Relaxed structures from a DFT study of these cases:
- tetrakis(dimethylamido)hafnium adsorbed on a full inhibitor layer of 2,2,6,6-tetramethyl-3,5-heptanedione (enol) (bound by Hthd → C11H19O2* + ½ H2; 1.9 per nm²) on bare Ru(0001)
- the reaction Hf(NMe2)4 → C8H23HfN4* + H* (by C-H scission; Hf(NMe2)4 = tetrakis(dimethylamido)hafnium) at a full inhibitor layer of 2,2,6,6-tetramethyl-3,5-heptanedione (enol) (bound by Hthd → C11H19O2* + ½ H2; 1.9 per nm²) on bare Ru(0001)
- the reaction [C11H19O2]* + Hf(NMe2)4 → NMe2* + [C11H19O2]Hf(NMe2)3* (Hf(NMe2)4 = tetrakis(dimethylamido)hafnium) at a full inhibitor layer of 2,2,6,6-tetramethyl-3,5-heptanedione (enol) (bound by Hthd → C11H19O2* + ½ H2; 1.9 per nm²) on bare Ru(0001)
- the reaction Hf(NMe2)4 → Hf(NMe2)3* + NMe2* (Hf(NMe2)4 = tetrakis(dimethylamido)hafnium) at a full inhibitor layer of 2,2,6,6-tetramethyl-3,5-heptanedione (enol) (bound by Hthd → C11H19O2* + ½ H2; 1.9 per nm²) on bare Ru(0001)
- tetrakis(dimethylamido)hafnium adsorbed on a full inhibitor layer of 2,2,6,6-tetramethyl-3,5-heptanedione (enol) (bound by Hthd → C11H19O2* + ½ H2; 1.9 per nm²), less one molecule per cell, on bare Ru(0001)
- the reaction Hf(NMe2)4 → C8H23HfN4* + H* (by C-H scission; Hf(NMe2)4 = tetrakis(dimethylamido)hafnium) at a full inhibitor layer of 2,2,6,6-tetramethyl-3,5-heptanedione (enol) (bound by Hthd → C11H19O2* + ½ H2; 1.9 per nm²), less one molecule per cell, on bare Ru(0001)

They can include metastable forms and reference structures, such as a clean host or a free molecule. Learned potentials proposed many of the starting structures, and made any amorphous part.

A slab (C41H81HfN4O6Ru100), relaxed in r2SCAN+rVV10 with the first 50 atoms held:
233
Lattice="13.485 0 0 -6.7425 11.6784 0 0 0 32.5" pbc="T T F"
Ru 0 1.557 6
Ru 2.697 1.557 6
Ru 5.394 1.557 6
Ru 8.091 1.557 6
Ru 10.788 1.557 6
Ru -1.349 3.893 6
Ru 1.348 3.893 6
Ru 4.045 3.893 6
Ru 6.742 3.893 6
Ru 9.439 3.893 6
Ru -2.697 6.229 6
Ru 0 6.229 6
Ru 2.697 6.229 6
Ru 5.394 6.229 6
Ru 8.091 6.229 6
Ru -4.046 8.564 6
Ru -1.349 8.564 6
Ru 1.348 8.564 6
Ru 4.045 8.564 6
Ru 6.742 8.564 6
Ru -5.394 10.9 6
Ru -2.697 10.9 6
Ru 0 10.9 6
Ru 2.697 10.9 6
Ru 5.394 10.9 6
Ru 1.348 0.779 8.126
Ru 4.045 0.779 8.126
Ru 6.742 0.779 8.126
Ru 9.439 0.779 8.126
Ru 12.136 0.779 8.126
Ru 0 3.114 8.126
Ru 2.697 3.114 8.126
Ru 5.394 3.114 8.126
Ru 8.091 3.114 8.126
Ru 10.788 3.114 8.126
Ru -1.349 5.45 8.126
Ru 1.348 5.45 8.126
Ru 4.045 5.45 8.126
Ru 6.742 5.45 8.126
Ru 9.439 5.45 8.126
Ru -2.697 7.786 8.126
Ru 0 7.786 8.126
Ru 2.697 7.786 8.126
Ru 5.394 7.786 8.126
Ru 8.091 7.786 8.126
Ru -4.046 10.121 8.126
Ru -1.349 10.121 8.126
Ru 1.348 10.121 8.126
Ru 4.045 10.121 8.126
Ru 6.742 10.121 8.126
Ru 5.385 1.553 10.25
Ru 4.039 3.892 10.242
Ru 9.445 3.895 10.25
Ru -2.684 6.231 10.245
Ru -0.005 6.226 10.242
Ru 2.7 6.23 10.246
Ru 5.4 6.234 10.244
Ru -1.35 8.55 10.244
Ru 1.348 8.571 10.24
Ru 4.046 8.558 10.212
Ru 6.736 8.564 10.242
Ru 2.696 10.895 10.247
Ru 10.805 1.545 10.279
Ru -0.012 1.555 10.283
Ru 2.7 1.552 10.258
Ru 8.08 1.555 10.253
Ru -1.346 3.907 10.268
Ru 1.332 3.885 10.258
Ru 6.747 3.899 10.251
Ru 8.099 6.23 10.266
Ru -4.039 8.574 10.258
Ru -5.381 10.91 10.256
Ru -2.692 10.908 10.254
Ru -0.007 10.912 10.261
Ru 5.393 10.898 10.269
Ru 1.356 0.782 12.293
Ru 6.685 0.81 12.331
Ru 9.393 0.775 12.29
Ru 2.688 3.121 12.273
Ru 5.379 3.15 12.272
Ru 10.786 3.094 12.299
Ru 8.09 3.155 12.274
Ru 1.377 5.464 12.273
Ru 4.054 5.471 12.265
Ru 6.763 5.465 12.279
Ru 9.426 5.472 12.292
Ru -2.71 7.783 12.295
Ru -0.009 7.786 12.275
Ru 2.681 7.778 12.266
Ru 5.365 7.766 12.311
Ru 8.115 7.763 12.286
Ru -4.022 10.119 12.291
Ru -1.315 10.084 12.327
Ru 1.347 10.07 12.277
Ru 6.812 10.096 12.313
Ru 12.127 0.699 12.39
Ru 0.009 3.143 12.355
Ru 4.042 10.092 12.398
Ru 4.001 0.831 12.493
Ru -1.334 5.463 12.52
H 8.505 0.371 14.078
O 6.179 1.098 14.321
C 4.619 9.27 14.324
O 11.789 0.068 14.383
O 10.71 3.024 14.388
O -0.064 3.609 14.356
H 4.499 4.263 14.433
O 6.942 9.643 14.421
C 4.192 10.74 14.421
C 3.901 0.154 14.526
C 4.874 1.307 14.48
C -0.484 4.852 14.54
H 1.961 6.542 14.453
H 1.586 9.593 14.505
O -1.311 10.042 14.472
H 2.153 4.778 14.646
C -1.939 5.193 14.59
H 6.153 3.639 14.678
H 3.855 8.635 14.745
C 5.933 8.992 14.827
H 9.784 1.381 14.905
H 2.512 2.703 14.936
H 6.608 6.263 14.913
H 2.978 0.435 15.009
C 9.087 0.56 15.022
C 10.722 4.106 15.022
H -0.231 7.625 15.012
C -2.254 10.635 15.049
C 5.166 3.748 15.14
H 8.125 4.622 15.143
C 1.824 5.693 15.143
H -2.123 6.128 15.095
H 7.994 7.318 15.161
H -4.217 8.893 15.313
H 8.333 2.895 15.4
H -2.653 8.082 15.435
C 3.037 10.958 15.43
C 1.985 9.863 15.501
C 4.586 2.403 15.55
C 0.376 5.607 15.59
C 7.086 6.939 15.63
H 8.29 0.831 15.717
H 4.38 6.808 15.66
C 3.106 2.598 15.855
C 8.444 3.871 15.868
C -0.092 7.015 15.915
H 5.281 4.408 16.005
H 2.488 5.864 15.995
C 6.119 8.052 16.022
C -3.364 8.711 15.972
H 2.346 8.94 15.957
H 1.134 10.22 16.085
C 9.89 4.131 16.304
H 2.672 1.783 16.434
H 2.977 3.512 16.435
H 9.597 6.266 16.382
C -2.723 10.039 16.377
H 7.355 6.368 16.52
H -1.017 7.024 16.491
C 4.836 7.367 16.48
H 0.668 7.504 16.531
H -4.664 11.038 16.524
H 6.41 1.963 16.651
H 10.532 2.091 16.717
H 0.669 3.748 16.7
H 7.78 3.923 16.735
H 11.269 0.116 16.783
C 5.334 1.965 16.822
H -0.729 9.274 16.759
C 3.667 11.124 16.824
C 0.304 4.76 16.873
H 4.102 8.062 16.891
H -3.713 8.194 16.867
H 7.658 9.307 16.887
C 9.945 5.465 17.026
H 5.043 0.964 17.135
C -3.773 10.852 17.127
C 10.372 3.024 17.248
H -0.718 4.697 17.246
C 6.711 8.868 17.178
H 3.997 10.159 17.211
H 5.088 6.653 17.269
C -1.519 9.793 17.292
H -2.534 5.703 17.37
H 3.358 0.128 17.474
H 6.043 9.673 17.485
H 2.932 11.529 17.525
H 0.596 1.39 17.587
H 5.109 2.659 17.638
H 11.305 3.311 17.736
H 0.908 5.234 17.652
H -1.116 10.731 17.68
H 9.292 5.432 17.903
H 9.62 2.861 18.026
H 6.878 8.21 18.036
H -4.084 10.29 18.012
H -1.828 9.18 18.144
H 3.168 6.089 18.449
H -0.856 1.751 18.525
H 3.1 4.323 18.535
C 0.178 1.414 18.604
H 2.882 1.801 18.797
H 0.169 0.378 18.976
C 3.215 5.23 19.136
H -1.954 6.618 19.185
N 0.925 2.281 19.485
H -0.228 6.831 19.514
H 4.23 5.221 19.57
C 2.278 1.808 19.715
C -1.162 6.447 19.929
H 10.411 4.537 20.012
H 2.294 0.791 20.136
N 2.192 5.31 20.15
N -1.033 5.046 20.264
H 2.807 2.457 20.432
H 2.304 7.412 20.381
Hf 0.687 3.991 20.545
C -2.276 4.492 20.766
H -1.422 7.058 20.811
H 11.338 3.44 21.043
C 2.353 6.487 20.978
H 3.317 6.491 21.509
H -2.635 5.026 21.66
H 1.56 6.546 21.731
H 1.337 1.534 22.39
N 0.646 3.513 22.532
H -0.159 5.386 23.046
C 1.037 2.262 23.147
C 0.213 4.475 23.524
H 0.209 1.82 23.722
H 1.879 2.391 23.844
H -0.606 4.075 24.142
H 1.025 4.762 24.209

A slab (C41H81HfN4O6Ru100), relaxed in r2SCAN+rVV10 with the first 50 atoms held:
233
Lattice="13.485 0 0 -6.7425 11.6784 0 0 0 32.5" pbc="T T F"
Ru 0 1.557 6
Ru 2.697 1.557 6
Ru 5.394 1.557 6
Ru 8.091 1.557 6
Ru 10.788 1.557 6
Ru -1.349 3.893 6
Ru 1.348 3.893 6
Ru 4.045 3.893 6
Ru 6.742 3.893 6
Ru 9.439 3.893 6
Ru -2.697 6.229 6
Ru 0 6.229 6
Ru 2.697 6.229 6
Ru 5.394 6.229 6
Ru 8.091 6.229 6
Ru -4.046 8.564 6
Ru -1.349 8.564 6
Ru 1.348 8.564 6
Ru 4.045 8.564 6
Ru 6.742 8.564 6
Ru -5.394 10.9 6
Ru -2.697 10.9 6
Ru 0 10.9 6
Ru 2.697 10.9 6
Ru 5.394 10.9 6
Ru 1.348 0.779 8.126
Ru 4.045 0.779 8.126
Ru 6.742 0.779 8.126
Ru 9.439 0.779 8.126
Ru 12.136 0.779 8.126
Ru 0 3.114 8.126
Ru 2.697 3.114 8.126
Ru 5.394 3.114 8.126
Ru 8.091 3.114 8.126
Ru 10.788 3.114 8.126
Ru -1.349 5.45 8.126
Ru 1.348 5.45 8.126
Ru 4.045 5.45 8.126
Ru 6.742 5.45 8.126
Ru 9.439 5.45 8.126
Ru -2.697 7.786 8.126
Ru 0 7.786 8.126
Ru 2.697 7.786 8.126
Ru 5.394 7.786 8.126
Ru 8.091 7.786 8.126
Ru -4.046 10.121 8.126
Ru -1.349 10.121 8.126
Ru 1.348 10.121 8.126
Ru 4.045 10.121 8.126
Ru 6.742 10.121 8.126
Ru 5.385 1.554 10.249
Ru 4.04 3.891 10.243
Ru 9.444 3.895 10.249
Ru -2.683 6.231 10.245
Ru -0.005 6.225 10.242
Ru 2.699 6.23 10.246
Ru 5.399 6.235 10.245
Ru -1.351 8.55 10.243
Ru 1.349 8.572 10.24
Ru 4.045 8.558 10.212
Ru 6.735 8.564 10.242
Ru 2.696 10.895 10.248
Ru 10.804 1.545 10.279
Ru -0.012 1.555 10.284
Ru 2.699 1.552 10.258
Ru 8.08 1.555 10.254
Ru -1.347 3.906 10.267
Ru 1.332 3.885 10.257
Ru 6.745 3.898 10.251
Ru 8.099 6.23 10.264
Ru -4.039 8.574 10.257
Ru -5.381 10.909 10.255
Ru -2.691 10.909 10.256
Ru -0.006 10.912 10.26
Ru 5.393 10.898 10.269
Ru 1.359 0.782 12.292
Ru 6.686 0.81 12.33
Ru 9.393 0.775 12.291
Ru 2.688 3.121 12.273
Ru 5.38 3.149 12.273
Ru 10.785 3.097 12.299
Ru 8.089 3.155 12.274
Ru 1.374 5.465 12.273
Ru 4.053 5.472 12.264
Ru 6.762 5.467 12.279
Ru 9.424 5.475 12.29
Ru -2.71 7.784 12.295
Ru -0.008 7.786 12.275
Ru 2.68 7.777 12.267
Ru 5.366 7.766 12.309
Ru 8.114 7.763 12.285
Ru -4.023 10.119 12.29
Ru -1.314 10.085 12.327
Ru 1.347 10.069 12.277
Ru 6.81 10.097 12.312
Ru 12.127 0.699 12.389
Ru 0.008 3.143 12.356
Ru 4.043 10.092 12.403
Ru 4 0.829 12.496
Ru -1.334 5.463 12.518
H 8.506 0.363 14.074
O 6.186 1.114 14.318
C 4.627 9.274 14.328
O 11.794 0.075 14.382
O 10.703 3.035 14.384
O -0.057 3.603 14.359
O 6.947 9.656 14.425
C 4.197 10.746 14.422
C 3.914 0.162 14.533
C 4.881 1.317 14.487
H 4.491 4.278 14.452
C -0.471 4.846 14.546
H 1.998 6.531 14.474
H 1.599 9.589 14.512
O -1.298 10.049 14.471
H 2.168 4.764 14.645
C -1.922 5.195 14.594
H 6.149 3.659 14.681
H 3.865 8.639 14.754
C 5.94 9.01 14.84
H 9.782 1.385 14.895
H 6.605 6.286 14.943
H 2.991 0.439 15.018
C 9.088 0.562 15.016
H 2.511 2.685 14.964
C 10.725 4.115 15.02
H -0.195 7.621 15.011
H -2.1 6.131 15.098
C -2.237 10.643 15.054
C 5.165 3.762 15.15
H 8.122 4.632 15.153
C 1.847 5.677 15.153
H 7.997 7.335 15.179
H -4.201 8.904 15.334
H 8.33 2.905 15.413
H -2.638 8.09 15.444
C 3.043 10.965 15.431
C 1.995 9.865 15.507
C 4.595 2.411 15.559
C 0.395 5.599 15.592
H 8.29 0.835 15.709
H 4.389 6.832 15.716
C 7.089 6.963 15.654
C 3.116 2.593 15.877
C 8.446 3.883 15.878
C -0.065 7.01 15.916
H 5.285 4.416 16.02
H 2.506 5.829 16.013
C 6.13 8.084 16.045
C -3.343 8.721 15.986
H 2.359 8.946 15.97
H 1.143 10.222 16.089
C 9.895 4.144 16.303
H 9.605 6.279 16.384
C -2.694 10.047 16.386
H 2.699 1.779 16.467
H 2.983 3.511 16.45
H 7.359 6.396 16.546
H -0.994 7.025 16.486
C 4.849 7.408 16.521
H 0.694 7.492 16.537
H -4.626 11.064 16.554
H 6.432 2.002 16.651
H 10.529 2.102 16.712
H 0.679 3.741 16.708
H 7.789 3.937 16.75
H 11.27 0.137 16.781
C 5.357 1.974 16.824
H -0.705 9.261 16.754
C 3.672 11.14 16.824
C 0.315 4.754 16.876
H 4.115 8.11 16.921
H -3.686 8.206 16.885
H 7.675 9.351 16.878
C 9.955 5.477 17.025
H 5.093 0.961 17.122
C -3.732 10.863 17.15
C 10.38 3.036 17.244
H -0.71 4.695 17.244
C 6.735 8.911 17.186
H 4.009 10.179 17.213
H 5.105 6.711 17.323
C -1.484 9.794 17.29
H -2.521 5.712 17.364
H 3.409 0.132 17.504
H 6.068 9.717 17.495
H 2.935 11.543 17.524
H 0.607 1.407 17.59
H 5.115 2.65 17.649
H 11.32 3.318 17.721
H 0.915 5.228 17.658
H -1.064 10.73 17.667
H 9.307 5.445 17.906
H 9.637 2.878 18.03
H 6.916 8.262 18.048
H -4.044 10.296 18.03
H -1.792 9.192 18.15
H -0.857 1.79 18.5
H 3.228 6.002 18.469
C 0.167 1.429 18.599
H 3.077 4.242 18.555
H 2.874 1.756 18.863
H 0.126 0.39 18.959
H -1.863 6.639 19.132
C 3.241 5.141 19.155
N 0.911 2.271 19.505
H -0.144 6.826 19.507
H 4.257 5.083 19.58
C 2.247 1.766 19.765
C -1.097 6.466 19.901
H 10.438 4.59 19.994
H 2.232 0.745 20.176
N 2.23 5.267 20.177
N -1.001 5.07 20.266
H 2.431 7.36 20.407
H 2.771 2.398 20.501
Hf 0.695 3.98 20.569
C -2.262 4.552 20.761
H -1.369 7.097 20.764
C 2.448 6.435 21.003
H 11.327 3.507 21.071
H 3.418 6.398 21.523
H -2.625 5.12 21.633
H 1.67 6.525 21.767
H 1.248 1.504 22.436
N 0.633 3.507 22.557
H -0.097 5.417 23.051
C 0.964 2.247 23.184
C 0.224 4.491 23.538
H 0.11 1.839 23.747
H 1.798 2.348 23.895
H -0.623 4.131 24.142
H 1.036 4.744 24.237

A slab (C41H81HfN4O6Ru100), relaxed in r2SCAN+rVV10 with the first 50 atoms held:
233
Lattice="13.485 0 0 -6.7425 11.6784 0 0 0 32.5" pbc="T T F"
Ru 0 1.557 6
Ru 2.697 1.557 6
Ru 5.394 1.557 6
Ru 8.091 1.557 6
Ru 10.788 1.557 6
Ru -1.349 3.893 6
Ru 1.348 3.893 6
Ru 4.045 3.893 6
Ru 6.742 3.893 6
Ru 9.439 3.893 6
Ru -2.697 6.229 6
Ru 0 6.229 6
Ru 2.697 6.229 6
Ru 5.394 6.229 6
Ru 8.091 6.229 6
Ru -4.046 8.564 6
Ru -1.349 8.564 6
Ru 1.348 8.564 6
Ru 4.045 8.564 6
Ru 6.742 8.564 6
Ru -5.394 10.9 6
Ru -2.697 10.9 6
Ru 0 10.9 6
Ru 2.697 10.9 6
Ru 5.394 10.9 6
Ru 1.348 0.779 8.126
Ru 4.045 0.779 8.126
Ru 6.742 0.779 8.126
Ru 9.439 0.779 8.126
Ru 12.136 0.779 8.126
Ru 0 3.114 8.126
Ru 2.697 3.114 8.126
Ru 5.394 3.114 8.126
Ru 8.091 3.114 8.126
Ru 10.788 3.114 8.126
Ru -1.349 5.45 8.126
Ru 1.348 5.45 8.126
Ru 4.045 5.45 8.126
Ru 6.742 5.45 8.126
Ru 9.439 5.45 8.126
Ru -2.697 7.786 8.126
Ru 0 7.786 8.126
Ru 2.697 7.786 8.126
Ru 5.394 7.786 8.126
Ru 8.091 7.786 8.126
Ru -4.046 10.121 8.126
Ru -1.349 10.121 8.126
Ru 1.348 10.121 8.126
Ru 4.045 10.121 8.126
Ru 6.742 10.121 8.126
Ru 5.386 1.558 10.243
Ru 8.083 1.556 10.249
Ru 4.047 3.895 10.229
Ru 6.748 3.899 10.249
Ru -2.688 6.232 10.238
Ru -0.009 6.227 10.237
Ru 2.699 6.228 10.244
Ru 5.397 6.236 10.245
Ru -1.351 8.551 10.244
Ru 1.349 8.573 10.237
Ru 4.047 8.557 10.208
Ru 6.735 8.565 10.245
Ru -5.384 10.9 10.238
Ru 2.697 10.898 10.246
Ru 2.703 1.548 10.263
Ru 10.806 1.55 10.283
Ru -0.013 1.556 10.296
Ru -1.346 3.907 10.273
Ru 1.335 3.881 10.263
Ru 9.449 3.895 10.253
Ru 8.098 6.229 10.266
Ru -4.039 8.574 10.255
Ru -2.693 10.911 10.255
Ru -0.009 10.909 10.258
Ru 5.393 10.899 10.269
Ru 1.359 0.77 12.311
Ru 6.691 0.805 12.315
Ru 9.396 0.784 12.288
Ru 2.704 3.131 12.289
Ru 10.786 3.099 12.318
Ru 5.379 3.15 12.268
Ru 8.091 3.154 12.271
Ru 1.374 5.47 12.269
Ru 4.043 5.466 12.267
Ru 6.759 5.464 12.277
Ru 9.429 5.473 12.297
Ru -2.711 7.791 12.292
Ru -0.009 7.787 12.27
Ru 2.684 7.772 12.261
Ru 5.366 7.765 12.314
Ru 8.117 7.767 12.284
Ru -4.031 10.123 12.283
Ru -1.326 10.087 12.334
Ru 1.343 10.072 12.273
Ru 6.806 10.102 12.32
Ru 12.117 0.696 12.4
Ru -0.003 3.156 12.393
Ru 4.032 10.098 12.394
Ru 4.025 0.832 12.486
Ru -1.335 5.478 12.532
H 1.458 2.241 13.349
H 8.501 0.484 14.068
O 6.227 1.072 14.31
C 4.579 9.257 14.323
O 11.753 0.052 14.415
O 10.729 3.058 14.431
O -0.106 3.723 14.406
O 6.899 9.645 14.444
H 1.334 9.794 14.423
C 4.14 10.726 14.4
C 3.916 0.241 14.548
C 4.937 1.342 14.487
H 4.681 4.315 14.5
C -0.536 4.977 14.506
H 1.93 6.691 14.489
O -1.379 10.062 14.499
H 6.313 3.623 14.642
C -2.024 5.268 14.572
H 2.13 4.939 14.735
H 3.816 8.609 14.727
C 5.891 8.973 14.82
H 6.672 6.254 14.913
H -0.353 7.756 14.948
H 2.997 0.569 15.013
C 9.081 0.594 15.023
H 9.817 1.384 14.953
H 2.677 2.86 15.078
C 10.724 4.145 15.056
H -2.242 6.204 15.063
C -2.304 10.693 15.064
C 5.362 3.766 15.164
C 1.76 5.863 15.191
H 8.004 7.36 15.204
H 8.165 4.665 15.271
H -4.343 9.016 15.29
H -2.81 8.153 15.408
C 1.858 9.898 15.392
C 2.958 10.944 15.381
H 8.368 2.937 15.498
C 4.746 2.442 15.584
C 0.289 5.762 15.562
H 4.407 6.701 15.569
C 7.099 6.945 15.646
H 8.287 0.865 15.721
H 2.199 8.901 15.676
H 0.608 2.307 15.911
C -0.218 7.16 15.861
C 3.298 2.717 15.97
C 8.491 3.904 15.98
H 5.552 4.402 16.033
C 6.074 8.015 16.007
C -3.502 8.796 15.951
H -0.453 0.799 16.105
H 2.362 6.06 16.084
H 1.084 10.207 16.099
C 9.949 4.144 16.382
H -1.159 7.152 16.41
C 4.798 7.281 16.408
C -2.826 10.1 16.377
H 9.647 6.278 16.55
H 7.364 6.383 16.544
H 0.515 7.673 16.488
H -4.734 11.162 16.466
C 0.146 1.584 16.57
H 6.568 1.763 16.558
H 2.861 1.914 16.564
H 3.25 3.638 16.557
H 10.539 2.075 16.71
C 5.522 1.927 16.809
H 0.908 4.087 16.788
H 4.016 7.951 16.771
H -3.876 8.275 16.835
H -0.84 9.339 16.806
C 3.538 11.023 16.8
H 4.419 11.659 16.8
H 7.844 3.945 16.861
C 0.217 4.928 16.855
H 7.451 9.427 16.911
H -0.786 4.54 17.026
C 10.027 5.456 17.149
C -3.876 10.933 17.104
H 5.106 0.987 17.17
H 5.035 6.583 17.217
C 6.581 8.842 17.195
H 3.817 10.032 17.163
C 10.43 2.995 17.278
C -1.657 9.825 17.329
H 3.269 0.187 17.502
H -2.443 5.701 17.465
H 5.802 9.52 17.548
H 2.802 11.442 17.493
H 5.471 2.66 17.615
H 11.389 3.224 17.747
H 0.516 5.559 17.693
H -1.28 10.749 17.772
N 0.259 1.697 17.868
H 9.406 5.384 18.048
H 6.854 8.176 18.02
H -4.239 10.348 17.952
H 9.696 2.83 18.074
H -1.992 9.171 18.14
H 4.264 4.678 18.308
H 6.43 11.384 18.316
H 11.907 0.933 18.591
C 12.976 0.722 18.662
H 2.486 6.481 18.679
H 4.038 3.131 19.129
C 3.857 4.206 19.213
H -0.905 5.023 19.334
N 2.441 4.48 19.378
Hf 1.18 2.889 19.46
C 2.207 5.895 19.568
H -0.236 0.776 19.722
H -5.019 11.384 19.75
H 1.157 6.096 19.787
H -2.276 4.264 20.139
H 4.439 4.578 20.071
C -1.227 4.561 20.271
H 2.801 6.282 20.409
H -3.406 11.482 20.45
C 2.293 0.125 20.577
N 2.193 1.569 20.606
N -0.392 3.423 20.611
H -1.192 5.333 21.053
H -4.819 11.357 21.512
H 4.041 1.851 21.609
C 2.979 2.115 21.705
H 11.617 2.406 21.727
H 2.902 3.204 21.737
C -0.842 2.787 21.831
H -0.191 1.95 22.09
H 2.626 1.724 22.67
H -0.842 3.492 22.675
